Relaxed structures from a DFT study of the aqueous cleavage of the Si-Ge bond of Si(GeH3)(OH)2-GeH3 (a cluster model of SiGe) by HF2⁻ with NH4⁺; 3 further explicit waters, its parts already together

They can include metastable forms and fragments. Learned potentials proposed many of the starting structures.

The reactants' complex (2 F, 2 Ge, 19 H, 1 N, 5 O and 1 Si atoms, singlet), relaxed in B3LYP-D4 in a continuum of water:
30
pbc="F F F"
O 1.348 -0.167 0.714
Si 0.338 -1.406 0.265
O -0.917 -0.852 -0.67
Ge 1.606 -2.821 -1.182
Ge -0.531 -2.451 2.243
F -1.216 2.792 1.362
F 0.061 3.756 -0.304
N 0.029 0.503 -2.964
O -2.656 0.732 0.546
O 0.461 1.287 2.753
O 1.777 1.82 -1.231
H 1.061 0.382 1.503
H -1.605 -0.264 -0.235
H 2.856 -3.374 -0.469
H 0.763 -4.018 -1.668
H 2.073 -2.032 -2.426
H 0.598 -3.102 3.07
H -1.24 -1.418 3.148
H -1.554 -3.553 1.89
H -0.529 3.323 0.455
H 0.491 -0.118 -3.636
H -0.483 -0.061 -2.251
H -0.619 1.122 -3.461
H 0.746 1.07 -2.44
H -3.365 1.054 -0.031
H -2.16 1.541 0.833
H -0.2 1.87 2.299
H -0.066 0.698 3.316
H 1.214 2.554 -0.901
H 1.715 1.134 -0.528

The products' complex (2 F, 2 Ge, 19 H, 1 N, 5 O and 1 Si atoms, singlet), relaxed in B3LYP-D4 in a continuum of water:
30
pbc="F F F"
O 1.865 -1.248 -0.777
Si 0.635 -2.014 -0.013
O -0.748 -1.969 -0.853
Ge 0.501 -1.25 2.238
Ge -3.608 -1.153 1.048
F 1.04 -3.589 0.055
F -1.327 0.097 -2.146
N -0.894 1.895 -0.259
O 1.228 0.401 -2.726
O 1.798 2.494 -0.944
O 3.27 0.766 0.566
H -4.879 -0.844 1.863
H -1.018 -1.138 -1.376
H 1.867 -1.424 2.936
H -0.56 -2.021 3.047
H 0.144 0.248 2.269
H -3.936 -1.067 -0.452
H -2.52 -0.13 1.402
H -3.118 -2.569 1.393
H 0.242 0.333 -2.636
H -1.55 2.682 -0.261
H -0.925 1.438 0.659
H -1.154 1.193 -1.011
H 0.073 2.237 -0.442
H 1.459 1.233 -2.258
H 1.657 -0.664 -1.577
H 2.395 1.98 -0.343
H 2.214 3.359 -1.071
H 2.84 -0.025 0.17
H 3.008 0.749 1.5

An intermediate (2 F, 2 Ge, 19 H, 1 N, 5 O and 1 Si atoms, singlet), relaxed in B3LYP-D4 in a continuum of water:
30
pbc="F F F"
O 1.515 -0.84 -0.349
Si -0.102 -1.169 -0.789
O -0.355 -2.205 0.606
Ge -0.449 -2.841 -2.478
Ge -1.845 0.354 -0.146
F 0.161 0.014 -2.228
F 2.078 2.91 0.474
N 0.787 2.655 -1.931
O 1.916 0.892 1.675
O -0.235 0.98 3.222
O -0.999 -1.609 3.14
H 1.994 -0.349 -1.036
H 0.213 -2.991 0.639
H -0.52 -4.291 -1.93
H -1.778 -2.609 -3.242
H 0.66 -2.835 -3.561
H -2.821 0.61 -1.322
H -2.719 -0.079 1.056
H -1.264 1.746 0.216
H 1.998 1.966 1.05
H 1.288 2.772 -1.02
H 0.545 1.647 -2.073
H -0.073 3.213 -1.92
H 1.385 2.98 -2.698
H 1.756 0.184 0.994
H 1.098 0.921 2.258
H -0.911 1.492 2.751
H -0.577 0.046 3.224
H -1.957 -1.727 3.224
H -0.792 -1.835 2.192

An intermediate (2 F, 2 Ge, 19 H, 1 N, 5 O and 1 Si atoms, singlet), relaxed in B3LYP-D4 in a continuum of water:
30
pbc="F F F"
O 1.229 -0.921 -0.922
Si 0.491 0.254 -1.797
O -0.757 0.942 -0.988
Ge 2.014 1.85 -2.689
Ge 3.175 0.437 1.322
F -0.252 -0.542 -2.997
F -2.157 -3.184 -1.034
N -3.093 -0.587 -0.328
O -0.402 -2.615 0.496
O -1.639 -0.809 2.121
O -0.309 1.54 1.584
H 1.914 -0.594 -0.239
H -0.597 1.241 -0.05
H 3.227 1.143 -3.323
H 2.507 2.762 -1.552
H 1.32 2.715 -3.759
H 2.308 1.525 2.134
H 4.377 1.445 1.037
H 3.817 -0.202 2.635
H -1.381 -2.963 -0.374
H -3.003 -1.526 -0.751
H -2.38 0.042 -0.746
H -2.872 -0.665 0.683
H -4.037 -0.214 -0.471
H -0.812 -2.004 1.162
H 0.24 -2.051 -0.002
H -1.799 -0.978 3.062
H -1.15 0.047 2.072
H -0.635 2.383 1.938
H 0.656 1.528 1.773
